Relaxed structures from a DFT study of these cases:
- an O vacancy near the interface of amorphous Al2O3 on amorphous InGa3Zn2O8
- an O vacancy with added 2 H near the interface of amorphous Al2O3 on amorphous InGa3Zn2O8

They can include metastable forms and reference structures, such as a clean host or a free molecule. Learned potentials proposed many of the starting structures, and made any amorphous part.

A periodic cell (Al52Ga30H2In10O157Zn20, charge +1, net moment 1 μB), relaxed in r2SCAN:
271
Lattice="11 0 0 0 11 0 0 0 25.3497" pbc="T T T"
Ga 8.363 3.918 0.232
O 7.869 9.389 0.23
O 0.284 9.916 0.29
In 2.518 3.912 0.432
Zn 7.557 0.34 0.72
Zn 3.607 0.687 0.683
O 5.61 7.199 0.729
Ga 9.586 9.103 0.932
Ga 5.542 5.24 0.962
Ga 3.44 7.348 1.003
O 5.792 3.201 1.208
O 3.685 5.476 1.165
O 8.948 5.476 1.16
O 1.517 7.735 1.201
In 10.982 6.202 1.252
O 8.977 2.833 1.613
O 2.987 2.3 1.675
Zn 10.922 2.883 1.69
O 3.292 10.114 1.73
O 0.363 1.003 1.766
Zn 1.444 9.707 1.905
O 8.98 10.567 2.145
O 6.265 0.359 2.189
O 0.779 4.475 2.329
O 9.863 7.81 2.333
Ga 6.03 2.105 2.623
O 6.007 5.511 2.802
Zn 8.299 6.418 2.763
O 3.932 7.828 2.78
O 7.255 8.008 3.108
Ga 10.288 0.397 3.156
Zn 8.679 3.694 3.269
Ga 5.621 7.288 3.328
Ga 3.86 9.875 3.447
Ga 2.808 2.021 3.455
In 7.287 10.022 3.474
O 0.371 9.844 3.602
O 7.272 2.469 3.943
O 4.634 2.554 3.863
Zn 4.761 4.589 3.902
O 0.937 6.729 3.879
Ga 10.7 8.085 3.969
O 2.874 0.356 4.137
Ga 1.253 4.824 4.08
O 10 1.866 4.286
O 8.72 5.255 4.305
Zn 2.787 7.143 4.307
O 5.42 9.78 4.41
O 1.742 2.955 4.586
O 3.096 5.221 4.681
O 8.644 10.694 4.949
O 2.953 8.914 5.033
Zn 1.603 10.339 5.104
Ga 8.299 1.54 5.21
O 5.167 7.22 5.161
Ga 5.46 2.46 5.563
O 5.885 4.265 5.631
O 10.061 8.039 5.665
Zn 10.695 2.924 5.847
O 0.513 4.715 5.832
Ga 4.617 8.848 5.966
O 6.635 1.166 6.114
In 7.807 4.996 6.2
Zn 4.798 5.864 6.415
O 8.744 2.879 6.508
In 2.431 3.888 6.528
Zn 10.749 6.346 6.615
O 4.014 2.422 6.741
In 9.118 9.592 6.709
O 0.633 10.336 6.719
O 4.524 10.441 7.004
O 7.089 9.173 7.216
O 0.933 2.463 7.436
Ga 6.306 10.82 7.364
O 9.181 5.747 7.487
O 1.337 7.08 7.482
Zn 1.647 0.661 7.632
O 6.319 5.993 7.655
O 3.634 5.093 7.756
O 4.232 8.03 7.772
Ga 0.886 8.783 7.783
O 8.848 0.279 8.085
Ga 4.448 1.908 8.449
In 8.018 2.233 8.482
O 10.147 8.929 8.501
O 6.12 1.151 8.703
Zn 2.886 6.72 8.695
Ga 3.877 9.755 8.68
In 6.195 7.813 8.761
O 3.132 0.737 8.888
Ga 5.451 4.826 8.948
O 2.07 9.46 8.979
Ga 0.326 2.705 9.197
O 7.125 4 9.156
Zn 8.794 5.155 9.264
O 9.627 3.235 9.563
O 4.495 3.285 9.662
O 5.481 9.665 9.653
O 0.199 0.901 9.83
O 1.56 3.942 9.793
Ga 9.572 10.929 9.791
O 7.841 7.339 9.932
Ga 9.576 7.918 9.921
O 4.876 6.28 9.973
Zn 1.87 0.018 10.322
O 10.185 6.251 10.293
Zn 6.3 0.202 10.571
O 8.192 1.001 10.581
O 2.208 6.93 10.659
Ga 3.035 3.32 10.752
O 9.8 9.482 11.022
In 0.804 5.391 11.193
O 2.958 9.871 11.397
O 2.393 1.752 11.505
In 9.059 2.644 11.657
Ga 4.312 6.374 11.739
Zn 7.748 6.431 11.672
Ga 2.176 8.332 11.906
O 5.242 1.018 11.96
O 3.346 4.683 11.995
O 0.021 3.456 12.122
O 8.351 4.67 12.081
O 5.992 6.927 12.389
Zn 3.537 0.245 12.574
Ga 0.919 1.66 12.7
Ga 9.83 9.078 12.866
O 10.104 1.2 12.989
O 3.446 7.489 12.993
O 8.451 7.854 12.978
O 0.602 8.307 12.991
Ga 5.892 2.045 13.295
O 0.699 5.646 13.292
O 7.625 2.577 13.419
H 5.091 3.456 13.368
O 1.65 0.064 13.472
Ga 6.677 8.28 13.492
Zn 3.453 3.829 13.707
O 6.597 10.077 13.711
Al 8.129 4.26 13.756
Al 0.263 4.074 13.896
H 3.754 0.936 14.034
O 1.57 2.825 14
Al 0.715 7.067 14.289
O 9.783 9.951 14.495
O 9.644 3.974 14.599
O 7.496 5.594 14.729
Ga 9.663 0.806 14.754
Al 3.736 7.511 14.799
O 4.178 5.685 14.966
O 5.592 1.474 15.097
O 5.764 7.625 15.06
O 3.364 9.336 15.051
Al 1.989 10.499 15.098
Al 6.528 10.919 15.22
O 2.094 6.858 15.314
O 10.34 7.255 15.351
O 3.301 3.449 15.649
Al 5.854 5.806 15.567
O 8.125 0.461 15.846
O 0.885 4.315 15.814
Al 8.739 6.536 15.754
O 10.691 1.918 15.928
Al 1.587 2.534 15.859
Al 2.584 5.199 15.901
O 2.375 0.952 16.03
Al 10.019 8.951 16.025
O 8.291 8.253 16.095
O 0.731 9.673 16.069
Al 4.839 2.721 16.199
Al 9.898 3.583 16.406
O 5.904 4.129 16.367
O 5.791 9.866 16.422
Al 6.603 8.256 16.701
Al 4.121 9.417 16.671
O 9.057 5.19 16.886
O 8.203 2.885 16.958
O 4.133 7.699 16.999
O 6.767 6.382 17.104
Al 7.397 4.435 17.321
Al 8.059 1.228 17.473
O 2.671 5.348 17.64
O 4.429 1.963 17.686
O 3.01 10.219 17.666
O 1.674 2.601 17.782
Al 1.264 9.65 17.786
Al 2.805 1.039 17.942
O 10.279 9.128 18.087
O 10.442 3.497 18.193
Al 2.982 7.029 18.167
O 1.504 7.983 18.247
O 6.642 0.618 18.312
Al 1.314 4.368 18.396
O 6.905 8.556 18.427
O 9.479 0.823 18.451
Al 0.042 1.825 18.528
O 1.022 0.244 18.576
O 0.218 5.751 18.581
Al 7.338 6.858 18.9
O 7.607 4.804 19.043
Al 9.558 5.085 18.959
O 9.087 6.892 19.046
Al 10.856 7.454 18.958
Al 5.255 1.57 19.236
Al 9.559 10.261 19.338
Al 6.477 10.075 19.385
O 3.512 0.955 19.689
O 4.83 9.37 19.671
O 3.568 6.825 19.795
O 6.082 2.932 20.133
O 1.987 4.272 20.099
O 6.062 6.458 20.067
O 0.579 1.928 20.242
O 8.067 10.067 20.211
Al 1.091 0.179 20.482
Al 6.244 4.722 20.528
O 5.848 0.482 20.621
O 2.194 9.759 20.583
O 9.877 4.73 20.676
O 0.28 7.516 20.679
Al 5.016 7.848 20.655
Al 3.873 10.475 20.692
Al 3.046 5.525 20.846
O 10.543 10.354 20.765
Al 1.4 3.049 21.27
O 4.473 4.618 21.39
Al 6.683 1.837 21.497
Al 1.823 8.175 21.545
Al 0.137 5.852 21.552
O 6.364 8.586 21.621
O 1.895 6.278 21.943
O 3.689 8.235 21.893
Al 7.714 9.586 21.893
O 8.36 2.367 21.98
O 7.283 4.904 22.029
Al 8.97 4.237 22.156
O 1.113 0.432 22.272
O 2.782 2.472 22.267
O 0.494 4.003 22.405
O 4.02 10.954 22.485
Al 10.725 10.203 22.596
Al 4.229 3.415 22.673
O 9.202 9.077 22.72
O 7.208 0.12 22.85
O 5.72 2.479 22.848
O 9.866 6.055 22.774
O 0.916 8.857 23.042
Al 2.584 0.843 23.055
Al 6.659 5.788 23.448
O 5.082 6.406 23.42
Al 8.545 1.381 23.474
Al 4.295 7.929 23.495
Al 5.478 10.822 23.535
Al 9.327 7.494 23.56
O 10.046 0.496 23.879
O 9.326 3.786 23.952
Al 0.091 3.988 24.086
O 7.659 7.131 24.054
O 5.466 9.161 24.154
O 4.113 3.51 24.432
O 2.963 8.031 24.645
O 2.163 0.566 24.706
Al 5.768 2.617 24.775
O 6.696 4.595 24.828
Al 1.136 8.408 24.79
O 5.181 0.885 24.907
O 7.592 1.932 24.874
O 0.975 5.189 25.007
O 10.348 7.722 24.997
O 0.568 2.615 25.091
Al 6.656 8.213 25.081
Al 0.456 0.769 25.242

A periodic cell (Al52Ga30H2In10O157Zn20, charge +2), relaxed in r2SCAN:
271
Lattice="11 0 0 0 11 0 0 0 25.3497" pbc="T T T"
Ga 8.355 3.896 0.227
O 7.856 9.383 0.234
O 0.274 9.912 0.284
In 2.513 3.913 0.418
Zn 7.529 0.33 0.706
Zn 3.602 0.695 0.677
O 5.617 7.193 0.752
Ga 9.577 9.103 0.927
Ga 5.539 5.23 0.955
Ga 3.424 7.339 0.999
O 5.785 3.196 1.205
O 3.68 5.471 1.17
O 8.936 5.458 1.16
In 10.965 6.197 1.239
O 1.506 7.73 1.203
O 8.973 2.818 1.616
O 2.976 2.307 1.668
Zn 10.919 2.887 1.675
O 3.282 10.124 1.726
O 0.361 1.006 1.76
Zn 1.437 9.71 1.891
O 8.967 10.566 2.142
O 6.251 0.359 2.189
O 0.761 4.481 2.329
O 9.851 7.805 2.33
Ga 6.02 2.105 2.619
Zn 8.292 6.418 2.748
O 6.004 5.496 2.8
O 3.923 7.834 2.769
Ga 10.274 0.408 3.135
O 7.251 8.001 3.128
Zn 8.666 3.701 3.253
Ga 5.613 7.278 3.291
Ga 2.79 2.025 3.442
Ga 3.856 9.888 3.435
In 7.274 10.018 3.459
O 0.354 9.849 3.584
O 4.617 2.559 3.854
Zn 4.737 4.588 3.881
O 0.927 6.732 3.899
O 7.25 2.481 3.952
Ga 10.695 8.091 3.956
O 2.874 0.368 4.137
Ga 1.232 4.83 4.074
O 9.985 1.86 4.29
O 8.724 5.256 4.299
Zn 2.784 7.146 4.285
O 5.407 9.804 4.412
O 1.723 2.954 4.583
O 3.082 5.218 4.689
O 2.932 8.918 5.022
O 8.604 10.704 4.95
O 5.149 7.225 5.134
Zn 1.585 10.345 5.066
Ga 8.285 1.551 5.208
Ga 5.442 2.463 5.547
O 5.86 4.267 5.632
O 10.088 8.068 5.671
Zn 10.689 2.918 5.832
O 0.498 4.711 5.833
Ga 4.601 8.855 5.935
O 6.628 1.199 6.146
In 7.79 4.992 6.169
Zn 4.793 5.871 6.388
O 8.734 2.894 6.514
In 2.427 3.889 6.501
Zn 10.713 6.338 6.571
O 3.988 2.405 6.727
In 9.094 9.61 6.686
O 0.627 10.368 6.692
O 4.503 10.442 7.003
O 7.072 9.178 7.202
O 0.924 2.474 7.445
Ga 6.287 10.821 7.35
O 9.136 5.794 7.474
O 1.275 7.061 7.501
Zn 1.687 0.688 7.551
O 6.31 5.988 7.647
O 4.214 8.015 7.73
Ga 0.856 8.791 7.707
O 3.637 5.086 7.754
O 8.825 0.287 8.081
Ga 4.432 1.87 8.424
In 7.972 2.224 8.473
O 10.134 8.957 8.472
Zn 2.855 6.727 8.603
O 6.093 1.12 8.722
In 6.187 7.823 8.715
Ga 3.855 9.73 8.661
O 3.09 0.73 8.889
Ga 5.413 4.827 8.916
O 2.054 9.404 8.924
Ga 0.279 2.68 9.19
O 7.08 3.991 9.174
Zn 8.765 5.103 9.2
O 9.59 3.235 9.572
O 4.454 3.263 9.631
O 5.431 9.628 9.66
O 1.499 3.945 9.831
Ga 9.535 10.939 9.789
O 0.154 0.906 9.867
O 4.902 6.326 9.945
Ga 9.54 7.963 9.871
O 7.786 7.482 9.989
O 10.078 6.273 10.297
Zn 1.787 10.936 10.255
Zn 6.258 0.164 10.601
O 8.155 0.986 10.583
Ga 2.972 3.227 10.676
O 2.235 6.793 10.77
O 9.834 9.489 11.018
In 0.621 5.326 11.207
O 2.847 9.78 11.332
O 2.338 1.719 11.495
Zn 7.93 6.444 11.62
Ga 4.1 6.462 11.573
In 8.972 2.611 11.69
O 3.603 4.601 11.934
O 5.213 0.857 12.035
Ga 2.1 8.295 11.973
O 10.966 3.389 12.144
O 8.406 4.696 12.127
H 4.404 4.148 12.296
O 6.014 6.81 12.434
Zn 3.509 0.163 12.48
Ga 0.856 1.562 12.691
Ga 9.837 9.107 12.861
O 10.04 1.142 13.016
O 3.494 7.516 12.979
O 8.471 7.849 12.963
O 0.553 8.242 13.022
H 6.013 6.178 13.168
Ga 5.614 2.164 13.277
O 7.395 2.656 13.334
O 0.639 5.586 13.291
O 1.752 0.057 13.471
Ga 6.808 8.332 13.623
O 6.665 10.099 13.721
Zn 3.432 3.026 13.762
Al 8.078 4.233 13.779
Al 0.222 4.009 13.931
O 1.506 2.717 14.016
Al 0.654 6.992 14.323
O 9.794 9.915 14.512
O 9.582 3.86 14.607
O 7.437 5.583 14.731
Ga 9.652 0.76 14.802
Al 3.738 7.494 14.816
O 4.213 5.701 15.011
O 3.374 9.325 15.046
O 5.536 1.468 15.133
O 5.796 7.624 15.051
Al 1.994 10.479 15.107
Al 6.503 10.966 15.214
O 2.09 6.814 15.26
O 10.301 7.196 15.404
O 3.267 3.408 15.696
Al 5.832 5.794 15.68
O 0.854 4.276 15.772
Al 2.615 5.149 15.838
Al 8.672 6.516 15.835
O 8.113 0.441 15.861
Al 1.542 2.497 15.913
O 2.366 0.931 16.042
O 10.674 1.87 15.969
O 8.274 8.268 16.071
Al 10.026 8.917 16.05
O 0.738 9.64 16.069
Al 4.823 2.703 16.249
Al 9.854 3.525 16.425
O 5.788 9.869 16.408
O 5.875 4.126 16.47
Al 6.609 8.289 16.725
Al 4.123 9.416 16.671
O 9.018 5.127 16.887
O 8.172 2.826 16.986
O 4.14 7.687 16.979
O 6.813 6.409 17.112
Al 7.39 4.359 17.383
Al 8.037 1.174 17.505
O 2.657 5.329 17.591
O 4.401 1.945 17.73
O 3.005 10.196 17.673
O 1.648 2.582 17.801
Al 1.264 9.627 17.793
Al 2.789 1.012 17.965
Al 2.979 6.999 18.142
O 10.274 9.101 18.081
O 10.409 3.464 18.202
O 1.502 7.953 18.23
O 6.615 0.586 18.335
Al 1.328 4.353 18.393
O 6.914 8.558 18.447
O 9.466 0.786 18.467
O 1.014 0.224 18.579
Al 0.019 1.801 18.55
O 0.213 5.717 18.57
Al 7.343 6.856 18.921
Al 9.56 5.053 18.971
O 9.092 6.866 19.02
Al 10.863 7.422 18.951
O 7.604 4.786 19.075
Al 5.23 1.544 19.268
Al 6.467 10.062 19.427
Al 9.555 10.227 19.352
O 3.483 0.92 19.719
O 4.816 9.354 19.67
O 3.567 6.799 19.772
O 6.068 2.915 20.141
O 1.995 4.253 20.092
O 6.058 6.445 20.067
O 8.067 10.057 20.232
O 0.57 1.909 20.255
Al 1.091 0.159 20.487
Al 6.233 4.706 20.539
O 5.839 0.464 20.646
Al 5.008 7.831 20.649
O 2.175 9.723 20.578
O 9.874 4.715 20.686
O 0.27 7.487 20.672
Al 3.85 10.432 20.709
Al 3.045 5.513 20.841
O 10.545 10.329 20.769
Al 1.402 3.034 21.267
O 4.471 4.613 21.396
Al 6.678 1.823 21.506
Al 1.809 8.152 21.544
Al 0.137 5.83 21.562
O 6.359 8.581 21.607
O 1.896 6.266 21.938
O 3.684 8.217 21.884
Al 7.709 9.575 21.91
O 8.352 2.357 21.98
O 7.274 4.896 22.034
Al 8.955 4.221 22.158
O 1.115 0.408 22.275
O 2.781 2.458 22.267
O 0.508 4 22.402
O 4.008 10.928 22.496
Al 10.721 10.188 22.599
Al 4.223 3.405 22.674
O 9.198 9.065 22.73
O 9.867 6.038 22.785
O 7.206 0.11 22.863
O 5.713 2.469 22.853
O 0.906 8.834 23.041
Al 2.581 0.832 23.057
O 5.076 6.402 23.438
Al 8.544 1.377 23.476
Al 6.652 5.78 23.452
Al 4.286 7.924 23.492
Al 5.471 10.812 23.538
Al 9.323 7.481 23.562
O 10.045 0.491 23.877
O 9.323 3.768 23.948
Al 0.086 3.988 24.078
O 7.654 7.122 24.054
O 5.461 9.149 24.152
O 4.109 3.505 24.432
O 2.955 8.026 24.644
O 2.157 0.564 24.708
Al 5.764 2.611 24.772
O 6.691 4.585 24.826
Al 1.127 8.4 24.789
O 5.183 0.877 24.911
O 7.588 1.932 24.875
O 0.969 5.189 25.001
O 10.338 7.715 25.002
O 0.565 2.615 25.085
Al 6.649 8.201 25.08
Al 0.449 0.768 25.234

A periodic cell (Al52Ga30H2In10O157Zn20, charge +2), relaxed in r2SCAN:
271
Lattice="11 0 0 0 11 0 0 0 25.3497" pbc="T T T"
Ga 8.358 3.897 0.231
O 7.863 9.38 0.23
O 0.282 9.907 0.287
In 2.519 3.905 0.425
Zn 7.534 0.326 0.709
Zn 3.609 0.681 0.681
O 5.611 7.187 0.73
Ga 9.583 9.097 0.926
Ga 5.543 5.229 0.962
Ga 3.438 7.335 1.006
O 5.795 3.194 1.211
O 3.685 5.464 1.172
O 8.939 5.46 1.157
In 10.971 6.193 1.238
O 1.514 7.723 1.203
O 8.974 2.819 1.622
O 2.989 2.296 1.672
Zn 10.92 2.883 1.681
O 3.292 10.112 1.734
O 0.367 1.002 1.76
Zn 1.446 9.694 1.895
O 8.972 10.557 2.144
O 6.255 0.354 2.191
O 0.768 4.477 2.329
O 9.855 7.798 2.326
Ga 6.021 2.099 2.626
O 6.005 5.5 2.807
Zn 8.294 6.408 2.754
O 3.932 7.824 2.783
Ga 10.284 0.397 3.132
O 7.252 7.995 3.126
Zn 8.665 3.688 3.268
Ga 5.617 7.275 3.329
Ga 2.798 2.017 3.447
Ga 3.862 9.877 3.448
In 7.279 10.012 3.463
O 0.36 9.839 3.585
O 4.623 2.554 3.866
Zn 4.743 4.583 3.89
O 0.93 6.73 3.902
O 7.25 2.466 3.963
Ga 10.691 8.084 3.956
O 2.877 0.358 4.142
Ga 1.241 4.827 4.075
O 9.984 1.846 4.282
O 8.72 5.248 4.308
Zn 2.784 7.143 4.304
O 5.416 9.792 4.421
O 1.727 2.95 4.58
O 3.087 5.215 4.691
O 2.946 8.912 5.04
O 8.6 10.69 4.964
Zn 1.589 10.332 5.072
Ga 8.291 1.537 5.216
O 5.159 7.221 5.167
Ga 5.455 2.462 5.559
O 5.874 4.268 5.639
O 10.059 8.048 5.66
Zn 10.707 2.9 5.812
O 0.5 4.705 5.83
Ga 4.615 8.853 5.962
O 6.638 1.2 6.173
In 7.801 4.986 6.191
Zn 4.803 5.857 6.412
O 8.752 2.883 6.51
In 2.425 3.886 6.512
Zn 10.715 6.335 6.565
O 4.002 2.415 6.74
In 9.072 9.578 6.695
O 0.618 10.358 6.689
O 4.509 10.435 7.02
O 7.051 9.161 7.219
O 0.929 2.445 7.413
Ga 6.291 10.819 7.376
O 9.15 5.787 7.492
O 1.277 7.072 7.48
Zn 1.696 0.662 7.555
O 6.307 5.989 7.678
Ga 0.854 8.795 7.719
O 3.628 5.088 7.761
O 4.216 8.019 7.78
O 8.793 0.258 8.096
Ga 4.43 1.893 8.446
In 7.979 2.214 8.459
O 10.127 8.935 8.475
Zn 2.845 6.73 8.596
O 6.089 1.129 8.74
Ga 3.854 9.741 8.691
In 6.178 7.814 8.763
O 3.103 0.73 8.888
Ga 5.432 4.813 8.947
O 2.042 9.432 8.932
Ga 0.289 2.668 9.156
O 7.102 3.978 9.151
Zn 8.791 5.09 9.221
O 9.599 3.212 9.56
O 4.462 3.274 9.662
O 5.44 9.644 9.688
O 0.147 0.896 9.839
O 1.501 3.924 9.772
Ga 9.532 10.921 9.794
Ga 9.56 7.931 9.883
O 4.913 6.263 10.011
O 7.803 7.455 9.996
Zn 1.795 10.973 10.268
O 10.095 6.248 10.354
Zn 6.261 0.188 10.596
O 8.16 0.973 10.614
Ga 2.973 3.269 10.709
O 2.23 6.864 10.702
O 9.837 9.474 11.018
In 0.728 5.328 11.195
O 2.895 9.819 11.325
O 2.361 1.715 11.481
Ga 4.001 6.318 11.583
Zn 7.943 6.423 11.632
In 9.057 2.599 11.666
Ga 2.136 8.33 11.938
O 5.204 0.969 12.032
O 3.243 4.613 11.986
O 10.989 3.435 12.141
O 8.297 4.627 12.108
O 6.041 6.829 12.447
Zn 3.518 0.209 12.485
Ga 0.936 1.602 12.724
Ga 9.856 9.107 12.861
O 10.127 1.143 12.997
O 3.481 7.48 12.956
O 8.49 7.845 12.98
O 0.598 8.295 13.02
H 6.067 6.156 13.141
Ga 5.888 2.033 13.311
H 5.082 3.449 13.334
O 0.656 5.635 13.288
O 1.803 0.082 13.491
O 7.63 2.525 13.451
Ga 6.796 8.313 13.593
Zn 3.433 3.774 13.698
O 6.629 10.091 13.72
Al 8.122 4.21 13.786
Al 0.259 4.053 13.913
O 1.574 2.803 13.994
Al 0.692 7.038 14.31
O 9.778 9.931 14.508
O 9.637 3.95 14.616
O 7.452 5.566 14.722
Ga 9.654 0.787 14.769
Al 3.75 7.495 14.776
O 4.203 5.673 14.952
O 5.785 7.605 15.048
O 3.396 9.313 15.044
O 5.519 1.441 15.078
Al 2.025 10.484 15.116
Al 6.511 10.926 15.238
O 2.11 6.835 15.28
O 10.331 7.222 15.384
O 3.305 3.44 15.641
Al 5.837 5.783 15.652
O 0.893 4.303 15.792
Al 8.719 6.509 15.784
O 8.112 0.45 15.853
O 10.692 1.901 15.924
Al 1.589 2.516 15.865
Al 2.587 5.182 15.892
O 2.393 0.945 16.038
Al 10.027 8.93 16.042
O 8.276 8.24 16.067
O 0.747 9.649 16.056
Al 4.822 2.693 16.211
Al 9.884 3.548 16.42
O 5.893 4.104 16.415
O 5.796 9.842 16.424
Al 6.612 8.248 16.73
Al 4.132 9.385 16.678
O 9.035 5.151 16.886
O 8.194 2.846 16.968
O 4.158 7.663 16.995
O 6.782 6.376 17.118
Al 7.397 4.383 17.36
Al 8.054 1.193 17.494
O 2.68 5.331 17.629
O 4.425 1.94 17.698
O 3.009 10.191 17.651
O 1.673 2.591 17.78
Al 1.268 9.629 17.781
Al 2.803 1.014 17.946
O 10.281 9.106 18.068
O 10.432 3.47 18.195
Al 2.992 7.008 18.169
O 1.511 7.958 18.232
O 6.634 0.588 18.32
O 9.487 0.796 18.448
Al 1.33 4.349 18.403
O 6.926 8.539 18.447
Al 0.044 1.805 18.535
O 1.028 0.226 18.567
O 0.222 5.723 18.565
Al 7.35 6.839 18.928
Al 9.568 5.059 18.97
O 9.1 6.869 19.036
Al 10.87 7.424 18.953
O 7.614 4.785 19.064
Al 5.249 1.544 19.249
Al 9.568 10.238 19.339
Al 6.478 10.05 19.418
O 3.505 0.924 19.693
O 4.822 9.347 19.656
O 3.571 6.803 19.796
O 6.082 2.908 20.136
O 1.994 4.257 20.102
O 6.062 6.436 20.074
O 0.587 1.91 20.242
O 8.08 10.069 20.218
Al 1.102 0.16 20.48
Al 6.237 4.698 20.543
O 5.844 0.457 20.63
O 2.193 9.732 20.575
O 9.886 4.713 20.682
O 0.289 7.487 20.672
Al 5.017 7.831 20.653
Al 3.871 10.443 20.698
O 10.557 10.328 20.758
Al 3.052 5.509 20.857
Al 1.405 3.03 21.272
O 4.477 4.598 21.394
Al 6.688 1.812 21.504
Al 1.825 8.157 21.546
Al 0.147 5.83 21.564
O 6.375 8.592 21.585
O 3.695 8.229 21.889
Al 7.723 9.583 21.898
O 8.363 2.356 21.976
O 7.284 4.889 22.033
O 1.905 6.266 21.952
Al 8.967 4.22 22.157
O 1.119 0.413 22.268
O 2.786 2.454 22.266
O 0.507 3.994 22.405
O 4.02 10.936 22.488
Al 10.731 10.189 22.595
Al 4.231 3.395 22.676
O 9.208 9.065 22.721
O 7.212 0.116 22.85
O 9.87 6.037 22.78
O 5.721 2.46 22.851
O 0.918 8.84 23.04
Al 2.587 0.827 23.055
Al 6.659 5.775 23.45
O 5.085 6.401 23.409
Al 8.556 1.383 23.477
Al 4.293 7.92 23.496
Al 5.479 10.813 23.534
Al 9.329 7.481 23.558
O 10.053 0.489 23.875
O 9.328 3.762 23.95
O 7.659 7.12 24.049
Al 0.092 3.979 24.084
O 5.472 9.148 24.141
O 4.115 3.497 24.433
O 2.964 8.022 24.648
O 2.165 0.555 24.706
Al 5.77 2.608 24.776
O 6.694 4.582 24.827
Al 1.136 8.397 24.789
O 5.19 0.871 24.913
O 7.595 1.927 24.876
O 0.975 5.182 25.003
O 10.346 7.712 24.996
O 0.573 2.608 25.089
Al 6.655 8.2 25.076
Al 0.458 0.762 25.237
